Relaxed structures from a DFT study of Al(CH3CH(CH2)CH3)2(Me-amd) adsorbed on Al-terminated RuAl(100)

They can include metastable forms and reference structures, such as a clean host or a free molecule. Learned potentials proposed many of the starting structures, and made any amorphous part.

A slab (Al73C12H27N2Ru54), relaxed in rev-vdW-DF2 with the first 72 atoms held:
168
Lattice="12.6974 0 0 0 12.6974 0 0 0 30" pbc="T T F"
Al 0 0 6
Al 4.233 0 6
Al 8.465 0 6
Al 2.116 2.116 6
Al 6.349 2.116 6
Al 10.581 2.116 6
Al 0 4.233 6
Al 4.233 4.233 6
Al 8.465 4.233 6
Al 2.116 6.349 6
Al 6.349 6.349 6
Al 10.581 6.349 6
Al 0 8.465 6
Al 4.233 8.465 6
Al 8.465 8.465 6
Al 2.116 10.581 6
Al 6.349 10.581 6
Al 10.581 10.581 6
Ru 2.116 0 7.496
Ru 6.349 0 7.496
Ru 10.581 0 7.496
Ru 0 2.116 7.496
Ru 4.233 2.116 7.496
Ru 8.465 2.116 7.496
Ru 2.116 4.233 7.496
Ru 6.349 4.233 7.496
Ru 10.581 4.233 7.496
Ru 0 6.349 7.496
Ru 4.233 6.349 7.496
Ru 8.465 6.349 7.496
Ru 2.116 8.465 7.496
Ru 6.349 8.465 7.496
Ru 10.581 8.465 7.496
Ru 0 10.581 7.496
Ru 4.233 10.581 7.496
Ru 8.465 10.581 7.496
Al 0 0 8.993
Al 4.233 0 8.993
Al 8.465 0 8.993
Al 2.116 2.116 8.993
Al 6.349 2.116 8.993
Al 10.581 2.116 8.993
Al 0 4.233 8.993
Al 4.233 4.233 8.993
Al 8.465 4.233 8.993
Al 2.116 6.349 8.993
Al 6.349 6.349 8.993
Al 10.581 6.349 8.993
Al 0 8.465 8.993
Al 4.233 8.465 8.993
Al 8.465 8.465 8.993
Al 2.116 10.581 8.993
Al 6.349 10.581 8.993
Al 10.581 10.581 8.993
Ru 2.116 0 10.489
Ru 6.349 0 10.489
Ru 10.581 0 10.489
Ru 0 2.116 10.489
Ru 4.233 2.116 10.489
Ru 8.465 2.116 10.489
Ru 2.116 4.233 10.489
Ru 6.349 4.233 10.489
Ru 10.581 4.233 10.489
Ru 0 6.349 10.489
Ru 4.233 6.349 10.489
Ru 8.465 6.349 10.489
Ru 2.116 8.465 10.489
Ru 6.349 8.465 10.489
Ru 10.581 8.465 10.489
Ru 0 10.581 10.489
Ru 4.233 10.581 10.489
Ru 8.465 10.581 10.489
Al 8.46 0.001 11.948
Al 2.116 2.109 11.939
Al 6.352 2.116 11.948
Al 10.573 2.12 11.944
Al 4.236 4.239 11.943
Al 8.464 4.234 11.949
Al 12.693 4.253 11.949
Al 6.344 6.344 11.95
Al 8.481 8.465 11.945
Al 10.58 10.577 11.948
Al 0.001 12.692 11.938
Al 4.233 12.686 11.949
Al 2.112 6.384 12.001
Al 10.592 6.352 11.959
Al 0.035 8.457 11.994
Al 4.203 8.467 11.983
Al 2.12 10.543 11.996
Al 6.335 10.586 11.954
Ru 6.349 0.003 13.513
Ru 10.569 0.005 13.497
Ru 4.233 2.109 13.506
Ru 8.463 2.117 13.535
Ru 12.688 2.118 13.499
Ru 2.111 4.221 13.495
Ru 6.357 4.229 13.513
Ru 10.573 4.233 13.509
Ru 4.221 6.346 13.533
Ru 8.468 6.351 13.537
Ru 6.381 8.467 13.487
Ru 10.588 8.467 13.525
Ru 0.009 10.568 13.5
Ru 8.46 10.585 13.532
Ru 2.113 12.687 13.512
Ru 0.016 6.381 13.566
Ru 4.2 10.582 13.554
Ru 2.134 8.451 13.938
Al 2.11 2.109 14.737
Al 4.244 4.219 14.73
Al 12.685 4.232 14.737
Al 12.676 12.694 14.714
Al 4.236 0.002 14.762
Al 8.461 0.001 14.773
Al 6.34 2.116 14.773
Al 10.584 2.117 14.766
Al 8.465 4.233 14.777
Al 6.341 6.346 14.758
Al 10.595 6.343 14.769
Al 4.384 8.468 14.788
Al 8.481 8.469 14.775
Al 6.332 10.589 14.764
Al 10.593 10.597 14.752
Al 2.117 6.171 14.946
Al 12.608 8.53 14.923
Al 2.052 10.685 14.977
Al 2.217 8.17 16.554
H 3.084 4.226 16.81
N 1.487 10.868 16.953
H 0.972 5.587 17.059
N 0.38 8.828 17.12
C 1.975 6.031 17.208
H 2.852 12.427 17.224
H 4.081 9.714 17.348
H 1.171 0.252 17.411
H 4.799 5.976 17.404
H 12.107 7.003 17.471
C 0.545 10.136 17.526
C 1.872 12.12 17.616
C 2.919 4.899 17.681
H 11.092 8.411 17.814
C 12.118 8.015 17.892
H 4.415 8.1 17.944
C 3.607 8.852 17.861
H 1.817 6.666 18.108
C 4.292 5.361 18.164
H 11.283 10.487 18.287
H 1.283 3.62 18.365
H 4.934 4.492 18.376
C 12.325 10.688 18.58
C 2.234 4.029 18.743
H 12.441 11.768 18.702
H 1.965 11.99 18.705
H 2.878 3.184 19.039
H 12.398 7.945 18.957
H 4.211 5.954 19.087
H 2.344 9.96 19.232
H 4.575 11.064 19.212
C 3.248 9.327 19.289
H 2.013 4.619 19.649
H 12.484 10.202 19.556
H 2.11 7.549 19.912
H 5.304 9.618 19.942
C 4.371 10.201 19.864
C 2.928 8.194 20.266
H 3.81 7.555 20.429
H 4.122 10.579 20.869
H 2.63 8.599 21.247

A slab (Al73C12H27N2Ru54), relaxed in rev-vdW-DF2 with the first 72 atoms held:
168
Lattice="12.6974 0 0 0 12.6974 0 0 0 30" pbc="T T F"
Al 0 0 6
Al 4.233 0 6
Al 8.465 0 6
Al 2.116 2.116 6
Al 6.349 2.116 6
Al 10.581 2.116 6
Al 0 4.233 6
Al 4.233 4.233 6
Al 8.465 4.233 6
Al 2.116 6.349 6
Al 6.349 6.349 6
Al 10.581 6.349 6
Al 0 8.465 6
Al 4.233 8.465 6
Al 8.465 8.465 6
Al 2.116 10.581 6
Al 6.349 10.581 6
Al 10.581 10.581 6
Ru 2.116 0 7.496
Ru 6.349 0 7.496
Ru 10.581 0 7.496
Ru 0 2.116 7.496
Ru 4.233 2.116 7.496
Ru 8.465 2.116 7.496
Ru 2.116 4.233 7.496
Ru 6.349 4.233 7.496
Ru 10.581 4.233 7.496
Ru 0 6.349 7.496
Ru 4.233 6.349 7.496
Ru 8.465 6.349 7.496
Ru 2.116 8.465 7.496
Ru 6.349 8.465 7.496
Ru 10.581 8.465 7.496
Ru 0 10.581 7.496
Ru 4.233 10.581 7.496
Ru 8.465 10.581 7.496
Al 0 0 8.993
Al 4.233 0 8.993
Al 8.465 0 8.993
Al 2.116 2.116 8.993
Al 6.349 2.116 8.993
Al 10.581 2.116 8.993
Al 0 4.233 8.993
Al 4.233 4.233 8.993
Al 8.465 4.233 8.993
Al 2.116 6.349 8.993
Al 6.349 6.349 8.993
Al 10.581 6.349 8.993
Al 0 8.465 8.993
Al 4.233 8.465 8.993
Al 8.465 8.465 8.993
Al 2.116 10.581 8.993
Al 6.349 10.581 8.993
Al 10.581 10.581 8.993
Ru 2.116 0 10.489
Ru 6.349 0 10.489
Ru 10.581 0 10.489
Ru 0 2.116 10.489
Ru 4.233 2.116 10.489
Ru 8.465 2.116 10.489
Ru 2.116 4.233 10.489
Ru 6.349 4.233 10.489
Ru 10.581 4.233 10.489
Ru 0 6.349 10.489
Ru 4.233 6.349 10.489
Ru 8.465 6.349 10.489
Ru 2.116 8.465 10.489
Ru 6.349 8.465 10.489
Ru 10.581 8.465 10.489
Ru 0 10.581 10.489
Ru 4.233 10.581 10.489
Ru 8.465 10.581 10.489
Al 10.58 2.137 11.947
Al 10.581 6.358 11.948
Al 0.021 0 11.967
Al 4.231 -0.001 11.986
Al 8.444 0.004 11.968
Al 2.117 2.104 11.966
Al 6.35 2.105 11.969
Al 0.006 4.22 11.952
Al 4.234 4.23 11.953
Al 8.458 4.22 11.956
Al 2.118 6.347 11.95
Al 6.347 6.346 11.951
Al 0 8.471 11.954
Al 4.232 8.465 11.952
Al 8.465 8.468 11.952
Al 2.12 10.595 11.966
Al 6.343 10.595 11.963
Al 10.584 10.571 11.965
Ru 10.582 0.015 13.421
Ru 4.234 2.114 13.533
Ru 2.122 4.229 13.52
Ru 6.343 4.229 13.528
Ru 10.58 4.246 13.492
Ru 4.233 6.346 13.536
Ru 8.461 6.349 13.525
Ru 0.004 6.35 13.522
Ru 2.12 8.463 13.517
Ru 6.345 8.462 13.515
Ru 10.582 8.472 13.518
Ru 4.231 10.579 13.537
Ru 8.473 10.605 13.509
Ru 12.691 10.61 13.523
Ru 2.064 -0.001 13.611
Ru 6.397 0 13.607
Ru -0.001 2.079 13.553
Ru 8.468 2.084 13.567
Al 12.691 4.218 14.734
Al 2.11 2.124 14.796
Al 6.356 2.122 14.805
Al 10.587 2.119 14.755
Al 4.229 4.228 14.786
Al 8.471 4.221 14.754
Al 2.112 6.345 14.773
Al 6.351 6.348 14.775
Al 10.583 6.356 14.764
Al 4.233 8.465 14.78
Al 8.472 8.493 14.75
Al 12.691 8.491 14.753
Al 2.094 10.566 14.786
Al 6.372 10.566 14.775
Al 4.232 12.695 14.777
Al 10.581 10.595 14.869
Al 8.639 12.659 15.003
Al 12.509 12.669 15.025
H 10.56 3.364 16.656
C 10.573 11.309 16.773
N 9.331 12.262 16.899
N 11.765 12.315 16.93
H 0.439 3.867 17.184
H 7.816 10.777 17.211
H 0.668 10.944 17.358
C 10.481 2.825 17.62
H 9.729 9.534 17.669
H 11.484 9.577 17.676
C 8.209 11.702 17.68
H 7.387 12.435 17.697
Al 10.501 0.821 17.84
H 11.256 5.526 17.756
C 10.59 10.203 17.822
C 0.181 11.844 17.784
H 0.947 12.635 17.827
H 0.493 2.274 17.967
H 9.447 3.067 17.95
C 0.238 3.333 18.135
C 11.484 3.519 18.576
C 11.164 5.011 18.73
H 8.478 11.468 18.72
H 12.572 11.611 18.815
H 0.94 3.745 18.877
H 10.578 10.531 18.876
H 10.135 5.161 19.091
H 7.861 1.501 19.265
H 11.851 5.505 19.435
H 11.396 3.057 19.574
C 10.459 0.527 19.826
H 10.234 12.167 20.065
H 11.496 0.672 20.195
C 8.05 1.245 20.321
H 7.716 0.206 20.479
H 9.783 2.468 20.52
C 9.527 1.406 20.69
H 7.414 1.896 20.939
C 9.726 1.13 22.185
H 9.469 0.083 22.419
H 10.774 1.288 22.482
H 9.092 1.78 22.81

A slab (Al73C12H27N2Ru54), relaxed in rev-vdW-DF2 with the first 72 atoms held:
168
Lattice="12.6974 0 0 0 12.6974 0 0 0 30" pbc="T T F"
Al 0 0 6
Al 4.233 0 6
Al 8.465 0 6
Al 2.116 2.116 6
Al 6.349 2.116 6
Al 10.581 2.116 6
Al 0 4.233 6
Al 4.233 4.233 6
Al 8.465 4.233 6
Al 2.116 6.349 6
Al 6.349 6.349 6
Al 10.581 6.349 6
Al 0 8.465 6
Al 4.233 8.465 6
Al 8.465 8.465 6
Al 2.116 10.581 6
Al 6.349 10.581 6
Al 10.581 10.581 6
Ru 2.116 0 7.496
Ru 6.349 0 7.496
Ru 10.581 0 7.496
Ru 0 2.116 7.496
Ru 4.233 2.116 7.496
Ru 8.465 2.116 7.496
Ru 2.116 4.233 7.496
Ru 6.349 4.233 7.496
Ru 10.581 4.233 7.496
Ru 0 6.349 7.496
Ru 4.233 6.349 7.496
Ru 8.465 6.349 7.496
Ru 2.116 8.465 7.496
Ru 6.349 8.465 7.496
Ru 10.581 8.465 7.496
Ru 0 10.581 7.496
Ru 4.233 10.581 7.496
Ru 8.465 10.581 7.496
Al 0 0 8.993
Al 4.233 0 8.993
Al 8.465 0 8.993
Al 2.116 2.116 8.993
Al 6.349 2.116 8.993
Al 10.581 2.116 8.993
Al 0 4.233 8.993
Al 4.233 4.233 8.993
Al 8.465 4.233 8.993
Al 2.116 6.349 8.993
Al 6.349 6.349 8.993
Al 10.581 6.349 8.993
Al 0 8.465 8.993
Al 4.233 8.465 8.993
Al 8.465 8.465 8.993
Al 2.116 10.581 8.993
Al 6.349 10.581 8.993
Al 10.581 10.581 8.993
Ru 2.116 0 10.489
Ru 6.349 0 10.489
Ru 10.581 0 10.489
Ru 0 2.116 10.489
Ru 4.233 2.116 10.489
Ru 8.465 2.116 10.489
Ru 2.116 4.233 10.489
Ru 6.349 4.233 10.489
Ru 10.581 4.233 10.489
Ru 0 6.349 10.489
Ru 4.233 6.349 10.489
Ru 8.465 6.349 10.489
Ru 2.116 8.465 10.489
Ru 6.349 8.465 10.489
Ru 10.581 8.465 10.489
Ru 0 10.581 10.489
Ru 4.233 10.581 10.489
Ru 8.465 10.581 10.489
Al 4.233 0.004 11.947
Al 2.116 2.116 11.948
Al 6.349 2.116 11.95
Al 10.582 2.118 11.945
Al 4.234 4.226 11.946
Al 2.111 6.349 11.942
Al 6.362 6.343 11.945
Al 4.22 8.466 11.937
Al 2.104 10.582 11.95
Al 6.359 10.587 11.944
Al -0.001 4.237 11.952
Al 8.464 4.239 11.953
Al 10.579 6.381 11.985
Al 8.5 8.465 11.99
Al 12.66 8.471 12
Al 10.586 10.549 11.991
Al 0.001 12.683 11.957
Al 8.463 12.692 11.951
Ru 2.121 0.007 13.507
Ru 6.346 0.006 13.512
Ru 10.582 0.014 13.5
Ru 0.002 2.117 13.533
Ru 4.233 2.116 13.533
Ru 8.466 2.119 13.533
Ru 2.119 4.225 13.507
Ru 6.348 4.224 13.512
Ru 10.581 4.222 13.51
Ru 4.232 6.343 13.502
Ru 8.481 6.358 13.548
Ru 12.694 6.369 13.516
Ru 2.107 8.464 13.509
Ru 6.325 8.465 13.481
Ru 4.233 10.585 13.509
Ru 8.475 10.575 13.54
Ru 12.692 10.551 13.568
Ru 10.583 8.475 13.931
Al 2.119 6.336 14.731
Al 6.342 6.338 14.737
Al 4.224 8.463 14.742
Al 2.121 10.593 14.745
Al 6.348 10.588 14.745
Al 2.117 2.114 14.775
Al 6.349 2.114 14.776
Al 10.584 2.111 14.776
Al 4.233 4.236 14.768
Al 8.459 4.242 14.772
Al 0.01 4.251 14.761
Al 10.626 6.247 14.837
Al 0.01 12.686 14.758
Al 4.233 12.693 14.772
Al 8.46 12.691 14.764
Al 8.31 8.47 14.857
Al 10.597 10.706 14.853
Al 0.116 8.435 15.018
Al 10.242 8.577 16.599
H 7.304 8.252 16.656
H 10.441 11.266 16.85
N 0.411 8.077 17.008
H 1.995 9.448 17.105
C 8.25 8.159 17.242
N 11.109 6.986 17.414
H 8.299 7.068 17.38
H 2.516 7.782 17.385
C 10.617 10.385 17.526
H 9.482 5.658 17.58
C 1.696 8.499 17.577
H 11.968 0.132 17.69
C 12.425 7.153 17.682
H 0.071 10.481 17.731
H 7.733 10.84 17.735
H 6.183 9.985 17.881
H 11.007 4.97 18.119
C 10.413 5.895 18.109
H 9.751 10.505 18.201
H 0.422 5.233 18.29
C 11.88 10.739 18.331
C 7.157 10.157 18.377
C 7.871 8.819 18.592
C 11.951 12.243 18.625
C 0.389 6.258 18.697
H 1.619 8.68 18.66
H 1.416 6.556 18.916
H 6.048 7.656 18.856
H 10.156 6.166 19.149
H 8.784 9.002 19.191
H 0.157 12.502 19.2
H 11.07 12.568 19.204
H 6.957 10.668 19.331
C 6.975 7.88 19.41
H 11.831 8.869 19.481
H 12.518 6.216 19.638
H 7.479 6.923 19.617
C 11.916 9.954 19.645
H 0.147 10.147 20.207
H 11.071 10.255 20.288
H 6.693 8.332 20.375

A slab (Al73C12H27N2Ru54), relaxed in rev-vdW-DF2 with the first 72 atoms held:
168
Lattice="12.6974 0 0 0 12.6974 0 0 0 30" pbc="T T F"
Al 0 0 6
Al 4.233 0 6
Al 8.465 0 6
Al 2.116 2.116 6
Al 6.349 2.116 6
Al 10.581 2.116 6
Al 0 4.233 6
Al 4.233 4.233 6
Al 8.465 4.233 6
Al 2.116 6.349 6
Al 6.349 6.349 6
Al 10.581 6.349 6
Al 0 8.465 6
Al 4.233 8.465 6
Al 8.465 8.465 6
Al 2.116 10.581 6
Al 6.349 10.581 6
Al 10.581 10.581 6
Ru 2.116 0 7.496
Ru 6.349 0 7.496
Ru 10.581 0 7.496
Ru 0 2.116 7.496
Ru 4.233 2.116 7.496
Ru 8.465 2.116 7.496
Ru 2.116 4.233 7.496
Ru 6.349 4.233 7.496
Ru 10.581 4.233 7.496
Ru 0 6.349 7.496
Ru 4.233 6.349 7.496
Ru 8.465 6.349 7.496
Ru 2.116 8.465 7.496
Ru 6.349 8.465 7.496
Ru 10.581 8.465 7.496
Ru 0 10.581 7.496
Ru 4.233 10.581 7.496
Ru 8.465 10.581 7.496
Al 0 0 8.993
Al 4.233 0 8.993
Al 8.465 0 8.993
Al 2.116 2.116 8.993
Al 6.349 2.116 8.993
Al 10.581 2.116 8.993
Al 0 4.233 8.993
Al 4.233 4.233 8.993
Al 8.465 4.233 8.993
Al 2.116 6.349 8.993
Al 6.349 6.349 8.993
Al 10.581 6.349 8.993
Al 0 8.465 8.993
Al 4.233 8.465 8.993
Al 8.465 8.465 8.993
Al 2.116 10.581 8.993
Al 6.349 10.581 8.993
Al 10.581 10.581 8.993
Ru 2.116 0 10.489
Ru 6.349 0 10.489
Ru 10.581 0 10.489
Ru 0 2.116 10.489
Ru 4.233 2.116 10.489
Ru 8.465 2.116 10.489
Ru 2.116 4.233 10.489
Ru 6.349 4.233 10.489
Ru 10.581 4.233 10.489
Ru 0 6.349 10.489
Ru 4.233 6.349 10.489
Ru 8.465 6.349 10.489
Ru 2.116 8.465 10.489
Ru 6.349 8.465 10.489
Ru 10.581 8.465 10.489
Ru 0 10.581 10.489
Ru 4.233 10.581 10.489
Ru 8.465 10.581 10.489
Al 0.011 0.003 11.949
Al 2.115 2.109 11.946
Al 4.242 4.235 11.942
Al 12.696 4.234 11.945
Al 10.584 6.349 11.947
Al 2.114 6.358 11.944
Al 0.006 8.463 11.946
Al 8.459 8.46 11.943
Al 10.587 10.58 11.935
Al 8.454 0.011 11.951
Al 6.355 2.108 11.971
Al 10.569 2.117 11.953
Al 8.458 4.228 11.954
Al 6.35 6.343 11.958
Al 4.238 8.495 11.983
Al 2.145 10.584 11.982
Al 6.314 10.581 11.994
Al 4.235 12.665 11.999
Ru 4.247 2.133 13.487
Ru 8.438 2.12 13.544
Ru 12.689 2.12 13.515
Ru 2.114 4.246 13.506
Ru 10.584 4.234 13.519
Ru 4.233 6.333 13.501
Ru 8.466 6.349 13.502
Ru 0 6.35 13.519
Ru 2.13 8.48 13.517
Ru 6.344 8.48 13.537
Ru 10.588 8.463 13.519
Ru 8.487 10.577 13.475
Ru 12.682 10.582 13.502
Ru 2.137 12.689 13.532
Ru 6.329 12.684 13.538
Ru 10.588 12.696 13.512
Ru 6.347 4.203 13.572
Ru 4.252 10.61 14.062
Al 8.462 0.001 14.734
Al 2.116 2.134 14.721
Al 8.475 8.456 14.747
Al 0.01 0.007 14.759
Al 10.563 2.114 14.762
Al 0.002 4.235 14.767
Al 4.222 4.217 14.769
Al 8.474 4.245 14.759
Al 6.357 6.344 14.762
Al 10.578 6.349 14.77
Al 2.112 6.358 14.76
Al 4.232 8.336 14.832
Al 0.007 8.46 14.758
Al 1.988 10.581 14.835
Al 10.573 10.582 14.768
Al 4.227 0.206 14.943
Al 6.321 2.059 14.945
Al 6.536 10.585 14.891
H 7.507 10.556 16.745
Al 4.588 10.792 16.655
N 4.315 0.31 16.944
N 6.197 1.744 16.954
H 7.846 3.029 17.079
H 1.655 10.039 17.066
H 2.26 12.549 17.079
C 6.589 10.766 17.348
H 2.465 7.676 17.407
H 2.654 1.535 17.497
C 2.995 0.485 17.593
C 5.311 1.021 17.608
H 7.68 8.162 17.645
H 6.749 11.828 17.614
C 7.244 2.401 17.749
H 5.912 8.081 17.761
H 0.774 7.919 17.917
C 1.819 8.198 18.133
C 2.033 9.711 18.072
H 7.927 1.667 18.21
C 3.526 10.07 18.219
C 6.82 8.406 18.295
H 6.82 3.042 18.538
H 4.069 9.169 18.556
C 6.799 9.901 18.616
H 2.996 0.218 18.659
H 8.966 10.132 18.666
H 0.073 10.138 18.94
H 3.659 10.791 19.048
H 1.211 11.5 19.041
C 5.359 0.933 19.115
H 2.074 7.825 19.14
C 1.131 10.405 19.097
H 6.915 7.803 19.212
H 5.965 10.09 19.316
C 8.099 10.3 19.327
H 4.805 0.061 19.478
H 6.395 0.848 19.468
H 4.931 1.835 19.585
H 8.093 11.367 19.602
H 1.412 10.098 20.118
H 8.255 9.713 20.246
